Relaxed structures from a DFT study of a free-standing (101) film of 5 cation layers cut from tetragonal (P42/nmc) ZrO2; indexed on a 3.6 × 3.6 × 5.2 Å cell, with 2 H2O taken up on each face per 45 Å² cell

They can include metastable forms, forms that only their symmetry keeps from distorting, and reference structures, such as a clean host or a free molecule. Many lattices were held, and may come from another functional. Learned potentials proposed many of the starting structures, and made any amorphous part.

A film (8 H, 44 O and 20 Zr atoms), relaxed in r2SCAN+rVV10:
72
Lattice="7.1895 0 0 3.5947 6.3247 0 0 0 31.1" pbc="T T F"
H 1.79 2.347 7.001
H 5.384 2.352 6.996
O 1.789 1.466 7.384
O 5.384 1.47 7.375
H 3.582 0.117 7.623
H 7.186 0.117 7.623
O 3.582 6.239 8.568
O 7.184 6.239 8.568
O 5.385 3.656 8.984
O 8.98 3.655 8.989
Zr 1.791 1.368 9.388
Zr 5.385 1.367 9.378
Zr 3.588 4.409 9.675
Zr 7.182 4.409 9.675
O 3.589 2.156 10.091
O 7.18 2.156 10.091
O 5.383 5.843 10.458
O 8.978 5.845 10.458
O 3.587 4.332 11.672
O 7.182 4.332 11.672
O 1.79 1.647 12.015
O 5.385 1.645 12.023
Zr 5.385 5.696 12.517
Zr 8.98 5.698 12.516
Zr 3.587 2.452 12.615
Zr 7.182 2.452 12.615
O 3.586 0.179 13.143
O 7.183 0.179 13.143
O 5.385 3.827 13.467
O 8.98 3.827 13.467
O 3.588 2.333 14.652
O 7.183 2.333 14.652
O 5.384 5.966 14.975
O 8.979 5.966 14.973
Zr 5.383 3.677 15.515
Zr 8.978 3.676 15.514
Zr 3.587 0.462 15.586
Zr 7.181 0.462 15.586
O 3.586 4.497 16.126
O 7.181 4.497 16.126
O 1.79 1.806 16.447
O 5.385 1.806 16.447
O 3.588 0.312 17.633
O 7.183 0.312 17.632
O 5.383 3.959 17.956
O 8.978 3.959 17.956
Zr 1.786 1.687 18.484
Zr 5.38 1.687 18.484
Zr 3.586 4.766 18.581
Zr 7.181 4.766 18.581
O 3.584 2.492 19.079
O 7.179 2.492 19.079
O 5.384 6.131 19.426
O 8.979 6.131 19.427
O 3.59 4.618 20.641
O 7.185 4.618 20.641
O 1.786 1.982 21.009
O 5.381 1.982 21.01
Zr 5.378 6.053 21.424
Zr 8.973 6.053 21.424
Zr 3.584 2.769 21.717
Zr 7.178 2.769 21.718
O 3.583 0.481 22.112
O 7.177 0.481 22.113
O 5.387 4.223 22.532
O 8.981 4.223 22.532
H 5.384 4.021 23.477
H 8.98 4.021 23.477
O 3.589 2.67 23.721
O 7.184 2.669 23.721
H 3.586 1.79 24.104
H 7.18 1.788 24.104

A film (8 H, 44 O and 20 Zr atoms), relaxed in r2SCAN+rVV10:
72
Lattice="7.1895 0 0 3.5947 6.3247 0 0 0 31.8" pbc="T T F"
H 1.82 0.939 6.989
H 5.258 1.97 7.324
O 1.805 1.689 7.59
O 5.343 1.216 7.911
H 3.938 0.132 8.103
H 6.844 0.125 8.07
O 6.948 6.116 8.81
O 3.751 6.187 8.862
O 9.009 3.679 9.322
O 5.41 3.591 9.423
Zr 1.819 1.33 9.541
Zr 5.433 1.438 9.961
Zr 3.61 4.405 10.01
Zr 7.228 4.412 10.011
O 3.55 2.117 10.446
O 7.283 2.141 10.469
O 8.96 5.842 10.784
O 5.37 5.873 10.807
O 3.578 4.329 12.012
O 7.19 4.339 12.024
O 5.405 1.688 12.28
O 1.814 1.616 12.509
Zr 5.399 5.722 12.843
Zr 8.992 5.665 12.877
Zr 3.602 2.462 12.972
Zr 7.216 2.462 12.974
O 3.634 0.18 13.501
O 7.164 0.179 13.477
O 5.383 3.827 13.81
O 8.985 3.828 13.826
O 3.603 2.336 15.008
O 7.184 2.333 15.006
O 5.392 5.97 15.31
O 8.997 5.955 15.334
Zr 3.599 0.457 15.914
Zr 7.195 0.46 15.947
Zr 5.395 3.675 15.851
Zr 8.992 3.677 15.886
O 3.604 4.489 16.489
O 7.188 4.505 16.464
O 1.793 1.798 16.792
O 5.401 1.801 16.792
O 3.597 0.306 17.973
O 7.195 0.308 17.989
O 5.428 3.952 18.32
O 8.958 3.958 18.3
Zr 1.809 1.669 18.829
Zr 5.384 1.675 18.824
Zr 7.192 4.793 18.922
Zr 3.599 4.737 18.956
O 3.594 2.518 19.29
O 7.194 2.447 19.519
O 5.404 6.124 19.782
O 8.982 6.125 19.779
O 3.597 4.586 20.992
O 7.194 4.618 21.016
O 1.868 2.005 21.341
O 5.327 2.006 21.341
Zr 7.192 2.695 21.837
Zr 5.407 6.05 21.79
Zr 8.978 6.05 21.787
Zr 3.597 2.805 22.259
O 7.192 0.543 22.376
O 3.598 0.457 22.477
O 5.195 4.308 22.965
O 9.191 4.309 22.964
H 5.742 4.004 23.714
H 8.644 4.006 23.714
O 7.193 2.918 23.89
O 3.596 2.445 24.21
H 7.195 2.163 24.48
H 3.595 3.196 24.811

A film (8 H, 44 O and 20 Zr atoms), relaxed in r2SCAN+rVV10:
72
Lattice="7.1895 0 0 3.5947 6.3247 0 0 0 30.9" pbc="T T F"
H 1.831 2.393 6.986
H 3.962 1.557 7.185
O 2.158 1.553 7.325
O 4.934 1.732 7.315
H 5.044 2.702 7.353
H 7.088 0.1 7.454
O 7.051 0.052 8.414
O 5.422 3.777 8.821
O 3.666 0.083 8.905
O 8.981 3.733 8.891
Zr 1.892 1.418 9.35
Zr 5.364 1.323 9.545
Zr 7.199 4.52 9.527
Zr 3.614 4.516 9.644
O 7.223 2.152 10.062
O 3.611 2.352 10.077
O 5.186 5.899 10.392
O 9.227 5.84 10.48
O 7.181 4.413 11.549
O 3.652 4.354 11.689
O 5.385 1.676 11.83
O 1.836 1.647 11.933
Zr 5.389 5.7 12.44
Zr 3.606 2.476 12.526
Zr 7.21 2.498 12.457
Zr 9.015 5.672 12.522
O 3.622 0.194 13.07
O 7.195 0.237 13.076
O 5.466 3.802 13.378
O 8.964 3.797 13.37
O 7.217 2.341 14.548
O 3.611 2.347 14.568
O 5.407 5.941 14.853
O 9.01 5.945 14.862
Zr 7.219 0.482 15.447
Zr 8.999 3.625 15.444
Zr 5.424 3.652 15.424
Zr 3.604 0.455 15.471
O 3.612 4.487 16.032
O 7.215 4.49 16.041
O 1.81 1.767 16.345
O 5.415 1.76 16.325
O 3.561 0.304 17.516
O 7.252 0.31 17.522
O 5.404 3.913 17.823
O 9.021 3.87 17.818
Zr 1.815 1.609 18.436
Zr 5.42 1.631 18.367
Zr 3.605 4.761 18.371
Zr 7.231 4.731 18.454
O 7.19 2.46 18.959
O 3.642 2.43 19.066
O 8.969 6.078 19.206
O 5.439 6.019 19.343
O 3.395 4.592 20.414
O 7.433 4.533 20.502
O 5.417 1.756 20.82
O 1.803 1.956 20.833
Zr 3.663 2.784 21.348
Zr 9.008 5.917 21.25
Zr 5.422 5.912 21.366
Zr 7.136 2.69 21.548
O 7.235 0.374 22.005
O 5.359 4.025 21.991
O 3.604 0.331 22.072
O 9.161 4.054 22.48
H 9.127 4.008 23.44
H 3.98 1.405 23.542
O 4.09 2.374 23.582
O 6.867 2.555 23.572
H 5.061 2.551 23.712
H 7.195 1.717 23.914

A film (8 H, 44 O and 20 Zr atoms), relaxed in r2SCAN+rVV10:
72
Lattice="7.1895 0 0 3.5947 6.3247 0 0 0 30.9" pbc="T T F"
H 5.405 2.417 6.989
H 7.528 1.575 7.183
O 5.729 1.574 7.324
O 1.311 1.75 7.31
H 8.613 2.719 7.339
H 3.485 0.122 7.453
O 3.445 0.076 8.414
O 8.995 3.79 8.826
O 7.236 0.104 8.904
O 5.363 3.753 8.888
Zr 5.46 1.433 9.348
Zr 1.744 1.35 9.543
Zr 3.583 4.541 9.527
Zr 7.186 4.535 9.645
O 3.606 2.17 10.067
O 7.178 2.372 10.075
O 8.76 5.915 10.396
O 5.61 5.861 10.472
O 3.573 4.432 11.548
O 7.218 4.374 11.69
O 1.764 1.695 11.823
O 5.409 1.664 11.935
Zr 8.961 5.721 12.449
Zr 3.591 2.516 12.453
Zr 7.177 2.494 12.526
Zr 5.399 5.685 12.511
O 7.2 0.21 13.073
O 3.573 0.26 13.07
O 5.345 3.815 13.374
O 9.041 3.817 13.37
O 3.601 2.36 14.55
O 7.18 2.361 14.566
O 8.977 5.973 14.848
O 5.401 5.946 14.859
Zr 3.59 0.501 15.449
Zr 9.011 3.646 15.418
Zr 5.384 3.658 15.449
Zr 7.193 0.469 15.464
O 3.593 4.521 16.026
O 7.206 4.489 16.038
O 1.8 1.784 16.33
O 5.376 1.771 16.344
O 3.504 0.312 17.518
O 7.234 0.335 17.514
O 5.393 3.939 17.819
O 9.013 3.866 17.818
Zr 7.232 4.76 18.341
Zr 1.817 1.617 18.418
Zr 5.438 1.631 18.393
Zr 3.584 4.766 18.47
O 3.647 2.402 19.036
O 7.196 2.502 19.027
O 9.018 6.073 19.185
O 5.268 6.063 19.378
O 7.312 4.696 20.392
O 3.293 4.478 20.487
O 5.522 1.727 20.828
O 1.773 1.964 20.908
Zr 7.191 2.916 21.344
Zr 9.024 5.906 21.276
Zr 5.422 5.923 21.396
Zr 3.749 2.633 21.459
O 3.605 0.454 21.963
O 5.412 4.001 22
O 7.21 0.123 22.202
O 8.525 4.256 22.534
H 9.116 3.864 23.205
H 6.91 1.245 23.29
O 6.896 2.229 23.506
O 3.43 2.766 23.46
H 6.019 2.502 23.813
H 3.103 1.983 23.911

A film (8 H, 44 O and 20 Zr atoms), relaxed in r2SCAN+rVV10:
72
Lattice="7.1895 0 0 3.5947 6.3247 0 0 0 30.9" pbc="T T F"
H 5.405 2.42 6.991
H 7.529 1.58 7.183
O 5.73 1.577 7.325
O 1.312 1.754 7.31
H 8.613 2.723 7.344
H 3.486 0.126 7.453
O 3.443 0.079 8.414
O 8.995 3.794 8.824
O 7.236 0.107 8.904
O 5.363 3.756 8.888
Zr 5.461 1.436 9.349
Zr 1.744 1.351 9.543
Zr 3.583 4.544 9.526
Zr 7.186 4.538 9.644
O 3.606 2.174 10.066
O 7.179 2.375 10.075
O 8.76 5.918 10.395
O 5.61 5.863 10.472
O 3.572 4.436 11.548
O 7.218 4.377 11.689
O 1.764 1.698 11.823
O 5.41 1.667 11.934
Zr 8.961 5.723 12.448
Zr 3.592 2.518 12.451
Zr 7.177 2.497 12.525
Zr 5.399 5.688 12.511
O 7.2 0.212 13.072
O 3.573 0.263 13.069
O 5.345 3.817 13.372
O 9.04 3.819 13.37
O 3.6 2.362 14.548
O 7.179 2.364 14.565
O 8.976 5.976 14.847
O 5.401 5.948 14.857
Zr 3.589 0.504 15.446
Zr 9.01 3.648 15.418
Zr 5.382 3.66 15.447
Zr 7.192 0.471 15.461
O 3.592 4.524 16.024
O 7.205 4.491 16.036
O 1.799 1.786 16.329
O 5.376 1.773 16.343
O 3.503 0.314 17.516
O 7.234 0.337 17.512
O 5.391 3.942 17.817
O 9.011 3.868 17.815
Zr 7.23 4.763 18.339
Zr 1.814 1.618 18.417
Zr 5.436 1.634 18.392
Zr 3.582 4.768 18.468
O 3.645 2.404 19.034
O 7.194 2.504 19.026
O 9.017 6.076 19.182
O 5.267 6.065 19.377
O 7.31 4.699 20.39
O 3.291 4.48 20.485
O 5.52 1.729 20.826
O 1.771 1.966 20.906
Zr 7.189 2.918 21.341
Zr 9.022 5.908 21.273
Zr 5.421 5.926 21.395
Zr 3.747 2.635 21.457
O 3.603 0.457 21.962
O 5.41 4.003 21.998
O 7.208 0.125 22.2
O 8.522 4.259 22.531
H 9.114 3.867 23.203
H 6.908 1.248 23.289
O 6.895 2.232 23.504
O 3.428 2.769 23.458
H 6.018 2.505 23.812
H 3.1 1.986 23.909
